Relaxed point defects in Mg5Zn2O7 (R-3m)

Each is one defect in a periodic cell, named by the atoms that it adds and removes. Nearby atoms may have rearranged, and its site needn't be the most stable one. Unless it was free, the lattice is the bulk crystal's, which may come from another functional.

Ga in place of one Mg atom (GaMg44O63Zn18, charge -1), loosely relaxed in r2SCAN:
126
Lattice="-4.4827 -7.7643 0 4.4827 -7.7643 0 1.4942 -4.3135 17.043" pbc="T T T"
Mg 0.003 -15.519 0.007
Mg 1.494 -12.937 0
Mg -2.984 -10.343 0.002
Mg 2.99 -10.343 -0.001
Mg -1.494 -7.758 0.002
Mg 1.497 -7.755 0
Mg 0.004 -5.172 -0.002
O 0 -13.795 1.193
O -1.488 -11.21 1.184
O 1.49 -11.206 1.182
O -2.989 -8.62 1.193
O 0.002 -8.626 1.184
O 2.991 -8.62 1.191
O -1.492 -6.03 1.193
O 1.495 -6.03 1.195
O 0 -3.447 1.192
Mg 0.003 -12.066 2.418
Mg -1.49 -9.488 2.415
Mg 1.492 -9.487 2.415
Mg -2.985 -6.894 2.424
Mg 0 -6.908 2.401
Mg 2.988 -6.895 2.424
Mg -1.506 -4.299 2.403
Mg 1.504 -4.299 2.404
Mg 0.001 -1.721 2.424
O 0 -15.524 3.582
O -1.489 -12.92 3.557
O 1.49 -12.919 3.559
O -2.971 -10.351 3.561
O 2.973 -10.35 3.561
O 0.002 -10.347 3.592
O -1.481 -7.774 3.557
O 1.481 -7.773 3.557
O -0.002 -5.172 3.568
Zn -1.457 -6.012 4.833
Zn 1.453 -6.01 4.832
Zn 0 -3.478 4.84
Zn -0.002 -13.798 4.874
Zn -1.501 -11.22 4.867
Zn 1.504 -11.218 4.866
Zn -2.989 -8.62 4.87
Zn -0.001 -8.616 4.867
Zn 2.98 -8.618 4.867
O 1.637 -14.575 6.01
O 4.484 -9.631 6.03
O 2.845 -6.811 6.009
O -0.001 -12.069 6.136
O 2.982 -12.067 6.146
O -1.49 -9.488 6.135
O 1.491 -9.487 6.136
O 1.502 -4.304 6.145
O 0 -6.912 6.151
Ga -0.003 -15.531 7.269
Mg -1.494 -12.935 7.319
Mg 1.493 -12.934 7.318
Mg -2.985 -10.353 7.319
Mg -0.001 -10.35 7.328
Mg 2.984 -10.352 7.318
Mg -1.494 -7.763 7.314
Mg 1.494 -7.761 7.314
Mg 0.001 -5.174 7.306
O 2.987 -13.804 8.542
O -1.495 -11.21 8.547
O 1.496 -11.208 8.547
O 4.482 -11.212 8.544
O 0.002 -8.624 8.546
O 1.497 -6.039 8.543
O 0.001 -13.689 8.629
O -2.895 -8.68 8.625
O 2.898 -8.68 8.624
Mg 1.492 -14.663 9.74
Mg 2.986 -12.074 9.739
Mg 4.484 -9.488 9.739
Mg 0.001 -6.902 9.738
Mg 2.995 -6.9 9.737
Mg 1.499 -4.31 9.737
Mg 0.003 -12.045 9.768
Mg -1.467 -9.502 9.767
Mg 1.474 -9.5 9.767
O 0.002 -15.531 10.933
O 0.001 -5.175 10.926
O -1.504 -12.935 10.954
O 1.505 -12.935 10.955
O -2.987 -10.361 10.953
O 2.992 -10.36 10.954
O 0.003 -10.347 10.956
O -1.484 -7.759 10.952
O 1.488 -7.757 10.951
Zn 1.497 -16.386 12.184
Zn 0 -13.802 12.181
Zn 2.992 -13.8 12.185
Zn -1.499 -11.214 12.197
Zn 1.504 -11.214 12.197
Zn 4.487 -11.214 12.185
Zn 0.003 -8.611 12.201
Zn 2.99 -8.619 12.183
Zn 1.493 -6.035 12.187
O 1.494 -14.659 13.457
O 0.004 -12.069 13.459
O 2.995 -12.069 13.464
O -1.492 -9.481 13.459
O 1.498 -9.482 13.46
O 4.485 -9.479 13.457
O 0.002 -6.89 13.463
O 2.994 -6.895 13.459
O 1.493 -4.305 13.466
Mg 1.495 -18.108 14.631
Mg 0.003 -15.522 14.628
Mg 2.989 -15.52 14.629
Mg -1.492 -12.934 14.627
Mg 1.498 -12.936 14.627
Mg 4.485 -12.934 14.631
Mg 0.002 -10.345 14.63
Mg 2.994 -10.344 14.633
Mg 1.497 -7.755 14.63
O 1.497 -16.384 15.833
O 0.001 -13.794 15.83
O 2.991 -13.794 15.834
O -1.492 -11.209 15.833
O 1.495 -11.209 15.832
O 4.486 -11.21 15.835
O 0.002 -8.62 15.835
O 2.989 -8.617 15.834
O 1.499 -6.03 15.837
Mg 0.002 -17.25 17.04
Mg 1.494 -14.657 17.038
